Relaxed structures from a DFT study of these cases:
- a Se vacancy with added F near the interface of amorphous HfO2 on monolayer WSe2
- a Se vacancy near the interface of amorphous HfO2 on monolayer WSe2

They can include metastable forms and reference structures, such as a clean host or a free molecule. Learned potentials proposed many of the starting structures, and made any amorphous part.

A periodic cell (FH8Hf50O104Se31W16, charge +1), relaxed in r2SCAN+rVV10:
210
Lattice="13.1978 0 0 0 11.4296 0 0 0 20.1295" pbc="T T T"
Se 5.256 0.627 1.503
Se 8.605 0.581 1.528
Se 6.902 3.471 1.505
Se 8.588 6.349 1.55
Se 6.965 9.211 1.541
Se 1.943 0.577 1.59
Se 11.887 0.596 1.606
Se 3.603 3.446 1.571
Se 10.261 3.45 1.558
Se 0.327 3.452 1.589
Se 1.963 6.33 1.605
Se 5.232 6.334 1.559
Se 11.896 6.314 1.588
Se 0.32 9.174 1.61
Se 3.568 9.222 1.576
Se 10.254 9.188 1.592
W 5.274 2.506 3.174
W 8.56 2.5 3.177
W 3.607 5.347 3.24
W 6.922 5.37 3.185
W 10.228 5.361 3.221
W 5.267 8.289 3.186
W 8.577 8.251 3.233
W 3.637 11.107 3.205
W 6.914 11.118 3.159
W 1.988 2.481 3.256
W 11.873 2.499 3.264
W 0.321 5.36 3.262
W 1.981 8.238 3.277
W 11.877 8.211 3.27
W 0.326 11.073 3.295
W 10.221 11.09 3.263
F 5.295 0.635 4.386
Se 6.925 3.444 4.828
Se 5.275 6.354 4.821
Se 2.03 0.591 4.936
Se 8.509 0.628 4.88
Se 3.655 3.414 4.9
Se 0.329 3.454 4.925
Se 10.185 3.455 4.886
Se 1.971 6.312 4.917
Se 8.557 6.315 4.862
Se 11.857 6.297 4.931
Se 3.665 9.235 4.905
Se 6.898 9.247 4.865
Se 10.216 9.179 4.929
Se 11.862 0.609 4.951
Se 0.324 9.162 4.955
H 5.754 6.759 7.064
O 5.485 3.448 7.277
H 2.756 5.643 7.324
H 8.517 7.005 7.343
H 0.397 0.379 7.541
O 3.527 6.098 7.692
O 0.163 10.873 7.68
O 0.972 2.105 7.757
O 11.016 2.513 7.826
O 6.112 6.368 7.872
O 8.428 7.718 7.99
Hf 5.989 1.776 8.182
O 2.864 9.399 8.168
O 4.055 0.986 8.251
O 7.995 1.385 8.475
O 13.14 5.069 8.467
O 1.069 7.698 8.539
Hf 12.724 3.195 8.622
Hf 5.01 4.752 8.723
O 11.965 8.662 8.904
O 10.715 6.406 9.031
O 6.056 11.166 8.955
Hf 2.423 1.91 9.074
O 3.194 3.817 9.125
Hf 3.014 7.551 9.126
Hf 0.673 9.678 9.105
Hf 10.039 8.272 9.31
O 5.029 8.546 9.344
Hf 4.097 10.501 9.275
Hf 9.969 2.035 9.366
Hf 6.856 7.501 9.477
O 8.805 3.762 9.61
Hf 12.769 6.712 9.559
O 9.905 11.228 9.72
O 5.814 2.947 9.751
O 8.14 9.207 9.842
O 2.12 11.413 9.774
Hf 7.846 11.235 9.887
O 0.872 2.942 10.231
O 6.511 5.513 10.155
O 4.085 6.046 10.221
O 11.782 1.353 10.291
O 11.338 3.662 10.321
Hf 9.955 5.202 10.606
O 1.65 6.262 10.603
O 2.282 9.054 10.605
O 8.82 7.038 10.727
O 13.09 10.597 10.92
Hf 7.352 3.335 11.037
Hf 2.387 4.385 10.998
O 8.412 1.459 11.103
O 3.2 2.107 11.107
O 13.142 8.046 11.192
O 10.514 8.988 11.216
O 4.283 10.782 11.347
O 11.607 6.082 11.401
Hf 11.196 11.113 11.357
O 6.41 7.853 11.575
O 7.082 10.507 11.68
Hf 12.667 2.665 11.818
Hf 1.74 11.026 11.82
Hf 5.252 6.074 11.893
O 8.901 4.343 12.13
Hf 1.734 7.763 12.131
Hf 8.466 8.75 12.07
O 6.31 1.924 12.299
Hf 4.405 1.31 12.43
O 0.905 4.256 12.387
O 3.791 4.675 12.387
O 3.836 7.813 12.439
O 6.383 4.469 12.503
Hf 5.286 9.378 12.585
O 0.788 1.263 12.656
Hf 11.715 7.67 12.66
O 11.285 1.247 12.755
O 9.387 10.674 12.875
Hf 7.658 0.53 13.123
O 1.388 9.526 13.155
O 2.973 0.181 13.365
O 11.813 3.721 13.356
O 9.757 8.057 13.505
O 0.457 7.131 13.616
O 5.62 11.305 13.605
O 7.154 8.943 13.698
O 11.919 9.553 13.657
O 8.574 2.257 13.804
Hf 7.866 4.232 13.94
O 3.703 2.49 13.995
Hf 0.068 5.067 14.145
O 8 6.235 14.088
O 5.233 6.31 14.054
O 11.465 6.208 14.159
Hf 10.553 2.41 14.256
Hf 4.271 4.375 14.44
Hf 1.89 1.541 14.47
O 2.665 5.615 14.584
O 4.795 9.008 14.608
Hf 10.239 10.045 14.782
O 0.717 3.147 14.851
Hf 0.349 9.417 15.044
O 6.239 3.886 15.065
O 9.627 4.27 15.147
Hf 6.645 7.535 15.07
O 7.72 11.341 15.105
Hf 9.77 6.502 15.156
O 10.224 0.663 15.312
Hf 3.494 7.306 15.257
O 1.228 11.25 15.444
Hf 5.639 10.735 15.537
O 2.058 8.608 15.79
O 10.169 8.359 15.938
O 11.941 10.316 16.029
O 11.524 2.6 16.108
O 13.165 5.198 16.172
O 7.953 6.841 16.43
O 5.194 7.109 16.397
O 2.305 2.079 16.489
O 4.227 4 16.54
O 6.079 1.141 16.616
O 6.685 9.335 16.563
O 4.023 11.066 16.796
Hf 8.327 0.781 16.92
O 8.142 2.866 16.867
Hf 0.254 3.227 16.909
O 12.885 8.021 16.852
Hf 11.413 0.581 17.146
Hf 6.203 3.386 17.056
O 10.21 5.851 17.109
O 2.951 6.59 17.076
O 9.624 10.603 17.175
Hf 10.109 3.73 17.261
Hf 1.953 0.145 17.411
O 0.1 1.189 17.609
Hf 1.687 8.011 17.841
Hf 10.831 8.907 17.792
Hf 12.381 6.131 17.922
O 9.978 1.692 17.998
O 6.461 5.128 18.042
Hf 3.224 3.111 18.091
O 11.91 4.104 18.18
Hf 4.747 6.468 18.213
Hf 8.181 6.424 18.305
O 1.403 9.955 18.34
Hf 5.095 0.49 18.392
O 1.43 3.76 18.394
O 7.317 0.047 18.516
Hf 7.104 9.419 18.504
O 8.882 8.36 18.602
O 5.242 2.566 18.654
O 11.755 10.547 18.715
O 3.13 1.116 18.796
O 9.014 4.567 18.933
O 0.818 6.617 18.899
O 6.468 7.491 18.9
O 3.622 8.076 18.934
H 12.703 10.421 18.915
O 11.292 7.424 18.963
O 3.63 4.974 19.148
H 4.138 8.909 19.13
H 2.705 5.29 19.215
O 5.283 10.079 19.151
H 8.451 3.963 19.434

A periodic cell (FH8Hf50O104Se31W16, charge +1), relaxed in r2SCAN+rVV10:
210
Lattice="13.1978 0 0 0 11.4296 0 0 0 20.1295" pbc="T T T"
Se 5.358 0.674 1.452
Se 6.987 3.503 1.536
Se 2.065 0.618 1.606
Se 8.677 0.627 1.552
Se 11.997 0.654 1.613
Se 0.434 3.494 1.605
Se 3.733 3.476 1.588
Se 10.349 3.504 1.565
Se 2.07 6.383 1.633
Se 5.327 6.374 1.578
Se 8.683 6.393 1.558
Se 11.999 6.37 1.608
Se 0.427 9.216 1.628
Se 10.338 9.235 1.601
Se 3.691 9.286 1.588
Se 7.051 9.28 1.573
W 5.373 2.46 3.195
W 8.661 2.546 3.192
W 7.02 5.433 3.199
W 10.332 5.413 3.231
W 5.365 8.327 3.204
W 8.675 8.277 3.247
W 3.811 11.195 3.204
W 6.933 11.216 3.192
W 2.105 2.529 3.265
W 11.957 2.564 3.274
W 0.422 5.389 3.273
W 3.703 5.386 3.26
W 2.107 8.304 3.292
W 11.954 8.275 3.282
W 0.428 11.11 3.303
W 10.348 11.148 3.266
Se 7.002 3.479 4.826
Se 5.369 6.392 4.84
Se 2.173 0.641 4.925
Se 8.607 0.668 4.867
Se 3.784 3.417 4.904
Se 0.434 3.492 4.934
Se 10.279 3.509 4.906
Se 11.959 6.349 4.937
Se 2.073 6.36 4.92
Se 8.655 6.355 4.882
Se 10.303 9.236 4.935
Se 3.797 9.322 4.912
Se 6.988 9.321 4.864
Se 11.972 0.67 4.951
Se 0.43 9.212 4.959
F 5.976 0.885 6.12
H 5.711 6.731 7.104
O 5.452 3.477 7.243
H 2.703 5.569 7.423
H 8.498 6.967 7.388
H 0.383 0.357 7.549
O 3.486 6.074 7.684
O 0.145 10.846 7.656
O 0.931 2.096 7.761
O 10.982 2.509 7.813
Hf 5.963 1.659 7.946
O 6.089 6.338 7.899
O 8.395 7.713 7.993
O 2.836 9.386 8.154
O 3.997 0.972 8.271
O 7.989 1.345 8.447
O 13.097 5.058 8.452
O 1.038 7.688 8.54
Hf 12.682 3.183 8.638
Hf 5.01 4.682 8.741
O 11.931 8.656 8.901
O 10.674 6.406 9.021
O 6.007 11.159 8.978
Hf 2.394 1.907 9.08
O 3.152 3.815 9.129
Hf 2.998 7.534 9.113
Hf 0.643 9.661 9.11
Hf 9.907 2.018 9.341
Hf 10.002 8.274 9.321
O 4.994 8.531 9.336
Hf 4.057 10.502 9.273
Hf 6.82 7.494 9.488
O 8.776 3.751 9.591
Hf 12.73 6.702 9.554
O 5.812 2.939 9.683
O 9.871 11.208 9.719
O 8.101 9.206 9.843
O 2.073 11.404 9.776
Hf 7.797 11.241 9.875
O 0.834 2.941 10.24
O 6.501 5.509 10.186
O 4.059 6.041 10.225
O 11.738 1.357 10.282
O 11.312 3.671 10.327
Hf 9.91 5.191 10.595
O 1.616 6.252 10.6
O 2.255 9.046 10.596
O 8.794 7.044 10.733
O 13.052 10.595 10.92
Hf 7.269 3.322 10.986
Hf 2.355 4.381 11.001
O 8.377 1.455 11.09
O 3.157 2.102 11.115
O 13.112 8.044 11.185
O 10.487 8.986 11.224
Hf 11.156 11.117 11.348
O 11.566 6.087 11.391
O 4.25 10.774 11.35
O 6.375 7.854 11.582
O 7.056 10.501 11.69
Hf 12.626 2.67 11.817
Hf 1.7 11.034 11.818
Hf 5.222 6.07 11.89
O 8.857 4.344 12.111
Hf 1.709 7.757 12.118
Hf 8.437 8.756 12.071
O 6.282 1.916 12.296
Hf 4.38 1.298 12.416
O 0.871 4.255 12.396
O 3.749 4.682 12.396
O 6.325 4.447 12.512
O 3.802 7.812 12.454
Hf 5.255 9.377 12.589
O 0.754 1.265 12.663
Hf 11.688 7.665 12.654
O 11.255 1.247 12.755
O 9.365 10.672 12.881
Hf 7.635 0.53 13.116
O 1.359 9.525 13.151
O 2.943 0.179 13.36
O 11.785 3.717 13.37
O 9.732 8.06 13.516
O 0.44 7.12 13.609
O 5.594 11.304 13.611
O 7.129 8.941 13.706
O 11.899 9.544 13.66
O 8.558 2.249 13.809
Hf 7.847 4.224 13.905
O 3.689 2.482 13.991
O 7.979 6.227 14.085
O 5.213 6.309 14.059
Hf 0.042 5.062 14.152
O 11.443 6.205 14.16
Hf 10.53 2.4 14.264
Hf 4.273 4.365 14.428
Hf 1.873 1.546 14.463
O 2.66 5.597 14.608
O 4.771 9.005 14.618
Hf 10.225 10.028 14.783
O 0.697 3.147 14.863
Hf 0.342 9.428 15.025
O 6.237 3.876 15.07
Hf 6.625 7.527 15.065
O 7.702 11.337 15.108
O 9.6 4.262 15.155
Hf 9.748 6.491 15.157
O 10.207 0.65 15.327
Hf 3.474 7.296 15.26
O 1.22 11.247 15.442
Hf 5.629 10.728 15.537
O 2.018 8.585 15.798
O 10.161 8.345 15.948
O 11.934 10.304 16.032
O 11.507 2.593 16.119
O 13.138 5.195 16.189
O 7.936 6.84 16.428
O 5.177 7.11 16.404
O 2.293 2.073 16.489
O 4.221 3.997 16.541
O 6.071 1.133 16.627
O 6.676 9.328 16.564
O 4.015 11.058 16.805
Hf 8.322 0.765 16.922
O 8.136 2.85 16.892
Hf 0.238 3.22 16.915
O 12.846 8.006 16.908
Hf 6.196 3.377 17.053
O 10.186 5.843 17.123
O 2.937 6.59 17.093
Hf 11.405 0.566 17.153
O 9.62 10.584 17.195
Hf 10.093 3.717 17.267
Hf 1.951 0.138 17.407
O 0.092 1.179 17.613
Hf 10.835 8.886 17.798
Hf 1.665 8 17.855
O 9.974 1.677 18.012
O 6.454 5.12 18.044
Hf 12.365 6.116 17.951
Hf 3.216 3.105 18.082
O 11.892 4.09 18.201
Hf 4.739 6.46 18.214
Hf 8.177 6.413 18.295
O 1.399 9.949 18.348
Hf 5.093 0.484 18.399
O 1.421 3.752 18.399
O 7.313 0.035 18.523
Hf 7.099 9.408 18.498
O 8.874 8.345 18.614
O 5.23 2.564 18.657
O 11.764 10.528 18.725
O 3.122 1.112 18.796
O 0.807 6.604 18.932
O 6.461 7.481 18.913
H 12.72 10.4 18.888
O 8.999 4.555 18.954
O 11.267 7.401 19.001
O 3.605 8.056 18.971
H 4.125 8.891 19.141
O 3.618 4.97 19.16
H 2.691 5.284 19.203
O 5.281 10.067 19.157
H 8.405 3.95 19.416

A periodic cell (FH8Hf50O104Se31W16, charge +1), relaxed in HSE06+D3(BJ):
210
Lattice="13.1978 0 0 0 11.4296 0 0 0 20.1295" pbc="T T T"
Se 5.261 0.648 1.518
Se 8.607 0.601 1.531
Se 6.904 3.492 1.515
Se 1.954 0.596 1.589
Se 11.894 0.616 1.598
Se 0.336 3.472 1.586
Se 3.616 3.47 1.576
Se 10.265 3.469 1.557
Se 1.97 6.349 1.603
Se 11.901 6.334 1.583
Se 5.239 6.356 1.567
Se 8.593 6.367 1.554
Se 0.33 9.193 1.607
Se 3.574 9.244 1.58
Se 6.971 9.232 1.55
Se 10.258 9.206 1.589
W 1.996 2.503 3.241
W 5.28 2.528 3.171
W 8.566 2.521 3.167
W 11.881 2.518 3.244
W 0.328 5.381 3.244
W 3.613 5.371 3.23
W 6.929 5.392 3.177
W 10.236 5.381 3.206
W 11.883 8.231 3.25
W 5.273 8.31 3.179
W 8.585 8.268 3.22
W 3.642 11.127 3.2
W 6.921 11.139 3.155
W 10.229 11.11 3.243
W 1.987 8.256 3.262
W 0.331 11.094 3.275
F 5.301 0.655 4.375
Se 6.934 3.471 4.81
Se 8.569 6.334 4.838
Se 5.283 6.378 4.801
Se 6.91 9.262 4.841
Se 2.025 0.613 4.905
Se 8.527 0.648 4.853
Se 11.869 0.629 4.916
Se 3.656 3.441 4.874
Se 0.336 3.473 4.891
Se 10.196 3.476 4.857
Se 1.974 6.331 4.89
Se 11.864 6.318 4.898
Se 0.327 9.183 4.921
Se 10.226 9.199 4.896
Se 3.665 9.25 4.881
H 5.776 6.724 7.051
O 5.472 3.443 7.275
H 2.771 5.665 7.284
H 8.512 7.017 7.339
H 0.391 0.369 7.545
O 3.528 6.103 7.683
O 0.168 10.865 7.676
O 0.965 2.108 7.763
O 11.007 2.515 7.826
O 6.118 6.355 7.872
O 8.422 7.723 7.987
Hf 5.976 1.777 8.18
O 2.849 9.4 8.178
O 4.045 0.985 8.262
O 7.98 1.377 8.467
O 13.12 5.07 8.461
O 1.064 7.694 8.547
Hf 12.714 3.199 8.616
Hf 4.999 4.75 8.723
O 11.956 8.647 8.905
O 10.701 6.401 9.027
O 6.046 11.171 8.95
Hf 2.413 1.912 9.08
O 3.183 3.82 9.133
Hf 3.011 7.551 9.117
Hf 0.666 9.668 9.101
Hf 10.028 8.261 9.313
O 5.02 8.547 9.326
Hf 4.091 10.501 9.278
Hf 9.953 2.036 9.356
Hf 6.844 7.503 9.475
O 8.792 3.754 9.615
Hf 12.759 6.708 9.558
O 5.815 2.955 9.742
O 9.889 11.235 9.717
O 8.133 9.207 9.838
O 2.121 11.414 9.794
Hf 7.835 11.234 9.881
O 0.856 2.937 10.227
O 6.496 5.519 10.163
O 4.087 6.062 10.209
O 11.756 1.353 10.296
O 11.326 3.659 10.315
Hf 9.946 5.198 10.594
O 1.648 6.248 10.609
O 2.271 9.049 10.609
O 8.817 7.044 10.72
O 13.069 10.594 10.911
Hf 7.338 3.329 11.044
Hf 2.376 4.367 11.009
O 8.395 1.455 11.094
O 3.198 2.13 11.108
O 13.138 8.036 11.192
O 10.505 8.993 11.217
O 4.304 10.777 11.341
Hf 11.176 11.116 11.349
O 11.588 6.087 11.388
O 6.402 7.86 11.565
O 7.096 10.504 11.685
Hf 12.652 2.646 11.813
Hf 1.706 11.004 11.826
Hf 5.244 6.081 11.89
O 8.873 4.358 12.116
Hf 1.732 7.746 12.124
Hf 8.469 8.755 12.07
O 6.299 1.912 12.293
Hf 4.395 1.296 12.417
O 0.892 4.226 12.391
O 3.783 4.695 12.385
O 3.835 7.816 12.449
O 6.361 4.46 12.516
Hf 5.291 9.376 12.591
O 0.771 1.247 12.655
Hf 11.717 7.66 12.659
O 11.281 1.234 12.759
O 9.389 10.671 12.885
Hf 7.651 0.53 13.121
O 1.377 9.501 13.163
O 2.955 0.183 13.341
O 11.787 3.705 13.338
O 9.76 8.068 13.513
O 0.459 7.064 13.575
O 5.611 11.3 13.604
O 7.155 8.938 13.69
O 11.937 9.518 13.68
O 8.574 2.263 13.782
Hf 7.872 4.241 13.934
O 3.7 2.485 13.979
Hf 0.029 5.039 14.129
O 8.007 6.236 14.103
O 11.449 6.202 14.148
O 5.253 6.319 14.052
Hf 10.543 2.397 14.259
Hf 4.306 4.365 14.423
Hf 1.887 1.548 14.458
O 2.726 5.601 14.612
O 4.815 9.007 14.617
O 0.689 3.127 14.849
Hf 10.265 10.031 14.778
O 6.263 3.885 15.075
O 9.62 4.262 15.146
Hf 6.65 7.545 15.074
Hf 0.363 9.425 15.064
O 7.697 11.364 15.105
Hf 9.769 6.504 15.165
O 10.217 0.654 15.312
Hf 3.518 7.3 15.26
O 1.246 11.253 15.444
Hf 5.641 10.746 15.542
O 2.069 8.595 15.782
O 10.196 8.356 15.945
O 11.949 10.328 16.026
O 11.509 2.595 16.112
O 13.152 5.189 16.154
O 7.966 6.877 16.434
O 5.212 7.105 16.403
O 2.302 2.082 16.477
O 4.25 3.976 16.528
O 6.088 1.144 16.634
O 6.679 9.356 16.576
O 12.914 8.023 16.84
O 4.034 11.083 16.805
Hf 8.324 0.778 16.925
O 8.147 2.859 16.881
Hf 0.246 3.228 16.907
Hf 11.409 0.579 17.146
Hf 6.212 3.392 17.064
O 10.194 5.839 17.106
O 2.975 6.61 17.09
O 9.627 10.606 17.177
Hf 10.107 3.724 17.272
Hf 1.957 0.163 17.408
O 0.097 1.194 17.6
Hf 1.697 8.019 17.838
Hf 10.806 8.915 17.806
Hf 12.391 6.143 17.902
O 9.977 1.687 18
O 6.471 5.141 18.036
Hf 3.23 3.117 18.075
O 11.912 4.115 18.169
Hf 4.755 6.482 18.222
Hf 8.183 6.431 18.303
O 1.406 9.964 18.317
Hf 5.102 0.499 18.399
O 1.439 3.765 18.373
O 7.322 0.044 18.524
Hf 7.091 9.424 18.518
O 8.876 8.372 18.617
O 5.245 2.572 18.654
O 11.766 10.544 18.71
O 3.136 1.132 18.787
O 9.009 4.576 18.942
O 0.814 6.629 18.887
O 11.286 7.417 18.941
O 6.476 7.492 18.913
H 12.715 10.409 18.878
O 3.63 8.085 18.95
O 3.642 4.973 19.142
H 4.14 8.914 19.142
H 2.721 5.285 19.206
O 5.285 10.092 19.166
H 8.452 3.984 19.453

A periodic cell (FH8Hf50O104Se31W16, net moment 1 μB), relaxed in HSE06+D3(BJ):
210
Lattice="13.1978 0 0 0 11.4296 0 0 0 20.1295" pbc="T T T"
Se 8.688 0.679 1.459
Se 6.892 3.507 1.536
Se 8.6 6.374 1.536
Se 6.979 9.2 1.492
Se 1.977 0.647 1.609
Se 5.298 0.67 1.566
Se 11.933 0.668 1.582
Se 0.35 3.523 1.585
Se 3.624 3.502 1.599
Se 10.282 3.512 1.552
Se 1.982 6.401 1.612
Se 5.241 6.382 1.573
Se 11.916 6.374 1.573
Se 0.354 9.24 1.604
Se 10.281 9.239 1.569
Se 3.588 9.309 1.609
W 7.049 11.122 3.05
W 5.259 2.552 3.218
W 8.587 2.557 3.158
W 11.897 2.563 3.236
W 0.334 5.427 3.244
W 3.617 5.417 3.238
W 6.937 5.417 3.176
W 10.25 5.42 3.195
W 5.285 8.341 3.178
W 8.599 8.285 3.181
W 11.901 8.271 3.235
W 3.647 11.199 3.247
W 10.257 11.159 3.204
W 1.987 2.557 3.255
W 2 8.308 3.271
W 0.34 11.139 3.273
F 4.987 0.876 4.537
Se 8.541 0.672 4.819
Se 6.954 3.493 4.812
Se 10.209 3.517 4.846
Se 5.3 6.416 4.802
Se 8.581 6.375 4.824
Se 6.938 9.313 4.803
Se 2 0.665 4.921
Se 11.869 0.669 4.902
Se 0.329 3.526 4.899
Se 3.636 3.51 4.892
Se 1.978 6.382 4.894
Se 11.869 6.367 4.89
Se 0.331 9.226 4.918
Se 10.23 9.242 4.858
Se 3.69 9.293 4.891
H 5.832 6.693 7.04
H 2.847 5.716 7.171
O 5.481 3.435 7.282
H 8.514 7.053 7.318
H 0.404 0.349 7.533
O 3.558 6.101 7.694
O 0.177 10.85 7.689
O 0.978 2.081 7.762
O 10.994 2.53 7.809
O 6.15 6.341 7.88
O 8.437 7.727 8.001
Hf 5.985 1.762 8.163
O 2.856 9.383 8.193
O 4.06 0.966 8.273
O 7.987 1.37 8.472
O 13.121 5.036 8.487
O 1.074 7.671 8.546
Hf 12.719 3.158 8.603
Hf 5.018 4.738 8.72
O 11.969 8.63 8.915
O 10.714 6.382 9.045
O 6.059 11.156 8.959
Hf 2.425 1.893 9.08
O 3.205 3.798 9.129
Hf 3.018 7.528 9.12
Hf 0.684 9.648 9.098
Hf 9.956 2.036 9.337
Hf 10.045 8.242 9.324
O 5.034 8.53 9.342
Hf 4.102 10.485 9.285
Hf 6.86 7.496 9.481
O 8.796 3.749 9.624
Hf 12.775 6.683 9.564
O 5.835 2.938 9.738
O 9.895 11.242 9.701
O 2.138 11.397 9.805
O 8.155 9.201 9.862
Hf 7.839 11.229 9.889
O 11.816 1.34 10.202
O 0.879 2.929 10.215
O 6.505 5.519 10.171
O 4.09 6.037 10.217
O 11.322 3.632 10.32
Hf 9.956 5.182 10.613
O 1.657 6.23 10.605
O 2.281 9.027 10.618
O 8.839 7.034 10.738
O 13.082 10.569 10.907
Hf 7.346 3.312 11.049
Hf 2.4 4.354 10.996
O 8.394 1.444 11.1
O 3.216 2.122 11.111
O 13.151 8.012 11.2
O 10.526 8.994 11.227
O 4.312 10.761 11.35
Hf 11.198 11.128 11.294
O 11.605 6.062 11.403
O 6.422 7.85 11.581
O 7.095 10.497 11.694
Hf 12.673 2.638 11.78
Hf 1.715 10.964 11.837
Hf 5.258 6.071 11.895
O 8.883 4.336 12.133
Hf 1.748 7.723 12.133
Hf 8.488 8.761 12.081
O 6.305 1.904 12.317
Hf 4.397 1.285 12.428
O 0.912 4.202 12.379
O 3.801 4.675 12.382
O 6.378 4.453 12.515
O 3.854 7.8 12.461
O 0.766 1.215 12.643
O 11.259 1.266 12.649
Hf 5.312 9.371 12.597
Hf 11.736 7.643 12.666
O 9.385 10.649 12.898
Hf 7.656 0.515 13.145
O 1.399 9.463 13.167
O 2.957 0.164 13.346
O 11.793 3.696 13.307
O 9.777 8.064 13.536
O 0.465 7.036 13.572
O 5.61 11.286 13.615
O 7.188 8.94 13.709
O 11.979 9.47 13.732
O 8.592 2.245 13.799
Hf 7.866 4.218 13.947
O 3.687 2.469 13.986
Hf 0.032 5.015 14.107
O 8.007 6.215 14.127
O 5.267 6.301 14.06
Hf 10.566 2.38 14.222
O 11.449 6.184 14.154
Hf 4.287 4.352 14.422
Hf 1.867 1.518 14.456
O 2.72 5.603 14.583
O 4.853 8.995 14.617
O 0.66 3.085 14.825
Hf 10.298 9.966 14.781
O 7.666 0.006 15.139
O 6.242 3.855 15.072
Hf 6.654 7.544 15.081
Hf 0.385 9.343 15.12
O 10.443 0.575 15.151
O 9.618 4.248 15.153
Hf 9.77 6.478 15.181
Hf 3.541 7.298 15.241
O 1.206 11.242 15.443
Hf 5.617 10.754 15.566
O 2.196 8.667 15.774
O 10.205 8.306 15.996
O 11.478 2.591 16.102
O 13.151 5.137 16.119
O 11.954 10.187 16.149
O 5.215 7.112 16.41
O 2.271 2.075 16.472
O 4.219 3.979 16.529
O 7.956 6.891 16.456
O 6.648 9.388 16.622
O 6.045 1.145 16.689
O 13.128 7.871 16.663
O 4.006 11.093 16.812
O 8.104 2.862 16.898
Hf 0.217 3.204 16.894
Hf 8.238 0.78 17.008
O 9.56 10.636 17.029
Hf 11.392 0.562 17.068
Hf 6.169 3.376 17.067
O 10.162 5.823 17.122
O 2.976 6.574 17.055
Hf 10.087 3.718 17.268
Hf 1.916 0.14 17.401
O 0.059 1.17 17.584
Hf 12.413 6.162 17.823
Hf 1.721 7.991 17.814
O 9.944 1.652 17.945
Hf 10.625 8.975 17.866
O 6.45 5.127 18.029
Hf 3.184 3.112 18.076
O 11.897 4.125 18.134
Hf 4.721 6.444 18.213
Hf 8.133 6.406 18.32
O 1.379 9.93 18.279
Hf 5.034 0.507 18.444
O 1.393 3.749 18.367
O 7.275 0.029 18.593
Hf 6.979 9.406 18.59
O 5.191 2.58 18.664
O 8.806 8.392 18.661
O 3.08 1.129 18.788
O 11.351 7.493 18.841
O 11.576 10.617 18.752
O 8.981 4.563 18.941
O 0.806 6.609 18.857
O 6.429 7.459 18.916
O 3.616 8.035 18.959
H 12.495 10.48 19.02
O 3.594 4.959 19.141
H 2.679 5.281 19.233
H 4.1 8.871 19.178
O 5.19 10.086 19.182
H 8.457 3.979 19.497
